Relaxed surfaces of CaBaN (F-43m)

Miller indices refer to the conventional cell with roughly a = 10.9 Å. A slab's termination, or an adsorbate's site, needn't be the most stable one. Unless it was free, the lattice is the bulk crystal's, which may come from another functional.

A (100) slab with Ba4N2 beyond the crystal's formula (20 Ba, 16 Ca and 18 N atoms), relaxed in r2SCAN+rVV10:
54
Lattice="11.1376 0 0 0 11.1376 0 0 0 29.4402" pbc="T T F"
Ba 4.56 6.877 8.058
Ba 0.984 9.927 8.054
N 2.779 8.412 8.428
Ba 9.486 3.994 10.16
Ba 7.185 1.65 10.252
Ba 3.818 9.742 10.322
Ba 1.75 7.114 10.361
N 4.45 6.667 10.659
N 1.119 10.145 10.661
Ca 0.97 1.355 10.923
N 9.686 1.464 10.923
N 6.998 4.19 10.92
Ca 4.573 4.322 10.92
Ca 6.827 6.615 10.947
Ca 9.876 10.177 10.95
Ca 4.455 6.718 13.097
Ca 1.113 10.101 13.103
Ca 9.892 1.282 13.247
Ca 6.795 4.378 13.244
N 1.228 1.406 13.342
N 4.308 4.278 13.331
N 6.899 6.868 13.347
N 9.811 9.912 13.337
Ba 4.063 1.534 13.43
Ba 1.474 4.156 13.413
Ba 9.674 7.098 13.408
Ba 7.031 9.682 13.426
Ba 1.477 1.541 16.022
Ba 4.069 4.16 16.012
Ba 7.031 7.101 16.03
Ba 9.677 9.681 16.018
N 4.324 1.411 16.104
N 1.245 4.286 16.11
N 9.81 6.885 16.109
N 6.896 9.93 16.097
Ca 6.807 1.295 16.182
Ca 9.905 4.393 16.205
Ca 1.114 6.727 16.339
Ca 4.457 10.109 16.34
Ca 4.601 1.369 18.514
N 7.02 1.486 18.507
N 9.712 4.21 18.529
Ca 0.995 4.339 18.522
Ca 9.889 6.634 18.502
Ca 6.841 10.201 18.485
N 1.13 6.685 18.784
N 4.464 10.159 18.782
Ba 3.831 7.114 19.08
Ba 1.763 9.737 19.106
Ba 9.507 1.669 19.231
Ba 7.206 4.015 19.227
N 2.808 8.416 21.011
Ba 1.026 6.892 21.392
Ba 4.599 9.94 21.381

A (100) slab (8 Ba, 8 Ca and 8 N atoms), relaxed in r2SCAN+rVV10:
24
Lattice="7.8755 0 0 0 7.8755 0 0 0 24.0044" pbc="T T F"
Ba 3.938 1.628 7.668
Ba 3.938 6.247 7.668
N 1.914 0 8.227
N 5.962 0 8.227
Ca 0 1.541 8.243
Ca 0 6.335 8.243
Ca 1.669 0 10.556
Ca 6.207 0 10.556
N 0 1.841 10.635
N 0 6.034 10.635
Ba 1.832 3.938 10.687
Ba 6.044 3.938 10.687
Ba 0 2.106 13.318
Ba 0 5.769 13.318
Ca 3.938 2.269 13.449
N 2.097 3.938 13.37
N 5.779 3.938 13.37
Ca 3.938 5.607 13.449
N 3.938 2.024 15.777
Ca 2.397 3.938 15.762
Ca 5.479 3.938 15.762
N 3.938 5.852 15.777
Ba 2.31 0 16.336
Ba 5.566 0 16.336

A (100) slab with Ba4 beyond the crystal's formula (20 Ba, 16 Ca and 16 N atoms), relaxed in r2SCAN+rVV10:
52
Lattice="11.1376 0 0 0 11.1376 0 0 0 29.157" pbc="T T F"
Ba 4.468 6.67 7.982
Ba 1.101 10.037 7.982
Ba 7.192 1.623 10.035
Ba 9.514 3.946 10.035
Ba 1.551 7.12 10.414
Ba 4.018 9.587 10.414
N 4.37 6.767 10.458
N 1.199 9.939 10.458
Ca 1.026 1.272 10.802
N 9.742 1.396 10.76
N 6.965 4.173 10.76
Ca 4.543 4.297 10.802
Ca 6.841 6.595 10.802
Ca 9.866 10.112 10.802
Ca 4.469 6.669 13.03
Ca 1.1 10.038 13.03
Ca 9.901 1.236 13.09
Ca 6.805 4.332 13.09
N 1.252 1.298 13.177
N 4.317 4.271 13.177
N 6.866 6.821 13.177
N 9.84 9.885 13.177
Ba 4.087 1.48 13.284
Ba 1.482 4.089 13.284
Ba 9.657 7.05 13.284
Ba 7.049 9.656 13.284
Ba 1.482 1.48 15.873
Ba 4.087 4.089 15.873
Ba 7.049 7.05 15.873
Ba 9.657 9.656 15.873
N 4.317 1.298 15.98
N 1.252 4.271 15.98
N 9.84 6.821 15.98
N 6.866 9.885 15.98
Ca 6.805 1.236 16.067
Ca 9.901 4.332 16.067
Ca 1.1 6.669 16.127
Ca 4.469 10.038 16.127
Ca 4.543 1.272 18.355
N 6.965 1.396 18.397
N 9.742 4.173 18.397
Ca 1.026 4.297 18.355
Ca 9.866 6.595 18.355
Ca 6.841 10.112 18.355
N 1.199 6.767 18.699
Ba 4.018 7.12 18.743
Ba 1.551 9.587 18.743
N 4.37 9.939 18.699
Ba 9.514 1.623 19.122
Ba 7.192 3.946 19.122
Ba 1.101 6.67 21.175
Ba 4.468 10.037 21.175

A (100) slab with Ba4 beyond the crystal's formula (24 Ba, 20 Ca and 20 N atoms), relaxed in r2SCAN+rVV10:
64
Lattice="11.1376 0 0 0 11.1376 0 0 0 29.6602" pbc="T T F"
Ba 9.452 1.263 8.118
Ba 6.821 3.883 8.145
Ba 4.317 7.255 8.145
Ba 1.686 9.874 8.118
Ca 4.474 1.091 8.26
Ca 6.664 10.047 8.26
N 6.81 1.247 8.476
N 4.328 9.891 8.476
Ba 9.613 4.043 10.605
Ba 1.525 7.094 10.605
N 9.857 1.35 10.75
N 1.281 9.787 10.75
N 6.912 4.291 10.789
N 4.226 6.847 10.789
Ca 1.156 1.149 10.951
Ba 7.087 1.505 11.038
Ca 4.424 4.414 10.995
Ca 6.714 6.723 10.995
Ba 4.051 9.632 11.038
Ca 9.982 9.989 10.951
Ca 10.028 1.164 13.28
N 1.287 1.253 13.33
Ca 6.742 4.446 13.306
Ca 4.396 6.692 13.306
N 9.851 9.884 13.33
Ca 1.11 9.974 13.28
N 4.318 4.293 13.398
N 6.819 6.845 13.398
Ba 1.478 4.079 13.539
Ba 9.659 7.059 13.539
Ba 4.039 1.518 13.574
Ba 7.099 9.62 13.574
Ba 1.53 1.518 16.086
Ba 4.09 4.079 16.122
Ba 7.047 7.059 16.122
Ba 9.607 9.62 16.086
N 4.282 1.253 16.33
N 1.25 4.293 16.262
N 9.887 6.845 16.262
N 6.856 9.884 16.33
Ca 6.679 1.164 16.38
Ca 9.965 4.446 16.354
Ca 1.173 6.692 16.354
Ca 4.459 9.974 16.38
Ba 9.62 1.505 18.622
Ba 1.518 9.632 18.622
Ca 4.413 1.149 18.709
Ca 1.145 4.414 18.665
Ca 9.993 6.723 18.665
Ca 6.725 9.989 18.709
N 6.85 1.35 18.911
N 9.795 4.291 18.871
N 1.343 6.847 18.871
N 4.288 9.787 18.911
Ba 7.093 4.043 19.056
Ba 4.044 7.094 19.056
N 9.897 1.247 21.184
N 1.241 9.891 21.184
Ca 1.095 1.091 21.4
Ca 10.043 10.047 21.4
Ba 7.255 1.263 21.542
Ba 9.886 3.883 21.515
Ba 1.252 7.255 21.515
Ba 3.883 9.874 21.542

A (100) slab with Ca4 beyond the crystal's formula (20 Ba, 24 Ca and 20 N atoms, net moment 4.1 μB), relaxed in r2SCAN+rVV10:
64
Lattice="11.1376 0 0 0 11.1376 0 0 0 29.3948" pbc="T T F"
Ba 7.181 7.184 7.459
Ba 9.526 9.523 7.459
Ca 6.954 0.964 8.23
Ca 9.753 4.604 8.23
Ca 0.978 6.969 8.237
N 9.735 6.984 8.191
Ca 4.591 9.738 8.237
N 6.972 9.723 8.191
N 6.869 1.24 10.536
N 9.837 4.329 10.536
N 1.246 6.876 10.545
N 4.323 9.831 10.545
Ca 4.493 1.069 10.647
Ca 1.076 4.5 10.647
Ca 9.874 6.839 10.551
Ca 6.832 9.867 10.551
Ba 9.74 1.546 10.68
Ba 6.966 4.023 10.68
Ba 4.031 6.961 10.699
Ba 1.538 9.746 10.699
Ba 7.112 1.459 13.329
Ba 9.595 4.11 13.329
Ba 1.495 7.142 13.328
Ba 4.074 9.565 13.328
N 9.875 1.346 13.375
N 6.831 4.223 13.375
N 4.274 6.782 13.411
N 1.295 9.925 13.411
Ca 6.695 6.659 13.535
Ca 10.012 10.048 13.535
Ca 1.175 1.215 13.571
Ca 4.393 4.354 13.571
Ca 9.962 1.215 15.824
Ca 6.744 4.354 15.824
Ca 4.443 6.659 15.86
Ca 1.126 10.048 15.86
N 1.263 1.346 16.02
N 4.306 4.223 16.02
N 6.864 6.782 15.984
N 9.842 9.925 15.984
Ba 4.026 1.459 16.066
Ba 1.543 4.11 16.066
Ba 9.643 7.142 16.067
Ba 7.063 9.565 16.067
Ca 6.645 1.069 18.748
Ba 1.398 1.546 18.715
Ba 4.171 4.023 18.715
Ca 10.062 4.5 18.748
Ba 7.106 6.961 18.696
Ba 9.6 9.746 18.696
Ca 1.264 6.839 18.844
N 9.892 6.876 18.849
N 6.814 9.831 18.849
Ca 4.305 9.867 18.844
N 4.268 1.24 18.859
N 1.3 4.329 18.859
Ca 4.184 0.964 21.165
Ca 1.385 4.604 21.165
N 1.403 6.984 21.204
Ca 10.159 6.969 21.157
N 4.166 9.723 21.204
Ca 6.547 9.738 21.157
Ba 3.957 7.184 21.936
Ba 1.612 9.523 21.936

A (100) slab with Ca6N2 beyond the crystal's formula (18 Ba, 24 Ca and 20 N atoms, net moment 4.2 μB), relaxed in r2SCAN+rVV10:
62
Lattice="11.1376 0 0 0 11.1376 0 0 0 29.3948" pbc="T T F"
Ba 8.321 8.277 7.201
Ca 7.041 0.967 8.249
Ca 9.661 4.51 8.251
N 9.972 6.696 8.306
Ca 1.02 7.011 8.25
Ca 4.545 9.603 8.252
N 6.731 9.919 8.306
N 6.884 1.284 10.611
N 9.817 4.194 10.614
Ca 9.888 6.782 10.566
N 1.335 6.854 10.615
N 4.231 9.759 10.618
Ca 6.818 9.835 10.566
Ca 4.523 0.984 10.656
Ba 9.739 1.452 10.661
Ba 6.966 4.029 10.66
Ca 1.042 4.492 10.656
Ba 4.081 6.92 10.673
Ba 1.488 9.697 10.675
Ba 7.118 1.429 13.319
Ba 9.586 4.053 13.321
Ba 1.506 7.1 13.331
Ba 4.063 9.515 13.334
N 9.89 1.299 13.371
N 6.816 4.181 13.372
N 4.267 6.729 13.408
N 1.302 9.889 13.407
Ca 6.692 6.618 13.525
Ca 10.014 10 13.525
Ca 1.169 1.158 13.579
Ca 4.401 4.322 13.579
Ca 9.969 1.158 15.816
Ca 6.737 4.322 15.816
Ca 4.445 6.618 15.87
Ca 1.124 10 15.87
N 1.247 1.299 16.023
N 4.322 4.181 16.023
N 6.871 6.729 15.986
N 9.836 9.889 15.988
Ba 4.02 1.429 16.076
Ba 1.551 4.053 16.073
Ba 9.631 7.1 16.064
Ba 7.074 9.515 16.061
Ca 6.614 0.984 18.739
Ba 1.398 1.452 18.733
Ba 4.172 4.029 18.735
Ca 10.096 4.492 18.739
Ba 7.056 6.92 18.721
Ba 9.649 9.697 18.72
N 4.254 1.284 18.784
N 1.32 4.194 18.781
Ca 1.25 6.782 18.829
N 9.802 6.854 18.78
Ca 4.32 9.835 18.829
N 6.907 9.759 18.777
Ca 4.096 0.967 21.146
Ca 1.477 4.51 21.144
N 1.166 6.696 21.089
Ca 10.118 7.011 21.144
Ca 6.593 9.603 21.142
N 4.407 9.919 21.089
Ba 2.816 8.277 22.194

A (100) slab with Ca2 beyond the crystal's formula (18 Ba, 20 Ca and 18 N atoms, net moment 2.3 μB), relaxed in r2SCAN+rVV10:
56
Lattice="11.1376 0 0 0 11.1376 0 0 0 29.3948" pbc="T T F"
Ba 2.407 8.601 7.204
N 0.954 10.104 8.193
Ca 1.276 1.149 8.259
Ca 9.906 9.8 8.254
Ca 1.089 9.973 10.502
N 1.208 1.357 10.573
Ba 9.512 6.816 10.646
Ba 6.922 9.459 10.646
N 9.697 9.856 10.568
Ca 9.929 1.134 10.702
Ba 4.248 1.549 10.664
Ba 1.605 4.146 10.654
Ca 4.543 6.518 10.663
Ca 6.703 4.357 10.754
N 4.358 4.173 10.987
N 6.888 6.699 10.971
Ba 1.545 1.478 13.259
Ba 9.591 9.521 13.253
N 4.303 1.183 13.376
N 1.291 4.252 13.389
N 9.876 6.771 13.364
N 6.822 9.769 13.377
Ca 6.716 1.031 13.538
Ba 4.041 3.965 13.511
Ca 10.024 4.356 13.532
Ca 1.135 6.663 13.546
Ba 7.098 7.019 13.496
Ca 4.409 9.918 13.541
Ca 10.002 6.663 15.849
Ca 4.421 1.031 15.857
Ba 7.096 3.965 15.883
Ca 1.113 4.356 15.862
Ba 4.039 7.019 15.899
Ca 6.728 9.918 15.853
N 6.835 1.183 16.019
N 9.847 4.252 16.005
N 1.261 6.771 16.031
N 4.315 9.769 16.017
Ba 9.592 1.478 16.135
Ba 1.547 9.521 16.142
N 6.779 4.173 18.408
N 4.25 6.699 18.424
Ca 4.434 4.357 18.64
Ca 1.208 1.134 18.692
Ba 6.89 1.549 18.731
Ba 9.533 4.146 18.741
Ca 6.595 6.518 18.731
Ba 1.625 6.816 18.749
Ba 4.216 9.459 18.749
N 9.93 1.357 18.821
N 1.441 9.856 18.827
Ca 10.049 9.973 18.893
Ca 9.862 1.149 21.136
Ca 1.231 9.8 21.141
N 10.184 10.104 21.202
Ba 8.731 8.601 22.191

A (100) slab with Ba6 beyond the crystal's formula (22 Ba, 16 Ca and 16 N atoms), relaxed in r2SCAN+rVV10:
54
Lattice="11.1376 0 0 0 11.1376 0 0 0 29.157" pbc="T T F"
Ba 6.589 3.761 7.933
Ba 4.722 7.323 7.854
Ba 9.988 0.714 8.052
Ba 1.522 7.391 10.025
Ba 9.649 3.994 10.215
N 4.392 7.019 10.319
Ba 3.9 9.857 10.328
N 6.84 4.22 10.43
N 9.935 1.167 10.494
Ba 7.201 1.464 10.639
Ca 4.345 4.528 10.664
Ca 6.819 6.71 10.694
Ca 1.201 1.109 10.88
N 1.381 9.824 10.9
Ca 10.119 9.893 10.959
Ca 4.409 6.83 12.907
N 4.265 4.427 13.046
Ca 6.693 4.447 12.973
Ca 10.032 1.174 13.149
N 6.856 6.832 13.069
N 1.271 1.347 13.237
Ba 7.059 9.66 13.24
Ca 1.232 9.964 13.231
Ba 4.072 1.582 13.258
Ba 1.501 4.198 13.309
N 9.883 9.889 13.271
Ba 9.693 7.055 13.373
Ba 4.068 4.198 15.848
Ba 7.013 7.055 15.785
N 4.298 1.347 15.92
Ba 1.497 1.582 15.899
Ba 9.648 9.66 15.917
N 6.823 9.889 15.886
Ca 4.337 9.964 15.926
Ca 6.675 1.174 16.008
N 1.303 4.427 16.111
N 9.85 6.832 16.088
Ca 10.014 4.447 16.184
Ca 1.16 6.83 16.25
Ca 6.588 9.893 18.198
Ca 4.368 1.109 18.277
N 4.188 9.824 18.257
Ba 9.505 1.464 18.518
Ca 1.224 4.528 18.493
Ca 9.888 6.71 18.463
N 6.772 1.167 18.663
N 9.866 4.22 18.727
N 1.176 7.019 18.838
Ba 1.669 9.857 18.83
Ba 7.058 3.994 18.942
Ba 4.047 7.391 19.132
Ba 6.718 0.714 21.105
Ba 10.118 3.761 21.224
Ba 0.847 7.323 21.303

A (100) slab with Ba4 beyond the crystal's formula (12 Ba, 8 Ca and 8 N atoms), relaxed in r2SCAN+rVV10:
28
Lattice="7.8755 0 0 0 7.8755 0 0 0 29.157" pbc="T T F"
Ba 1.897 0 7.935
Ba 5.978 0 7.935
N 1.827 0 10.504
N 6.048 0 10.504
Ba 3.938 1.786 10.463
Ba 3.938 6.09 10.463
Ca 0 1.64 10.763
Ca 0 6.235 10.763
Ca 1.64 0 13.056
Ca 6.235 0 13.056
N 0 1.781 13.135
N 0 6.095 13.135
Ba 1.844 3.938 13.316
Ba 6.031 3.938 13.316
Ba 0 2.094 15.841
Ba 0 5.782 15.841
N 2.157 3.938 16.022
N 5.719 3.938 16.022
Ca 3.938 2.297 16.101
Ca 3.938 5.578 16.101
Ca 2.298 3.938 18.394
Ca 5.578 3.938 18.394
Ba 2.152 0 18.694
Ba 5.723 0 18.694
N 3.938 2.11 18.653
N 3.938 5.765 18.653
Ba 3.938 2.04 21.222
Ba 3.938 5.835 21.222
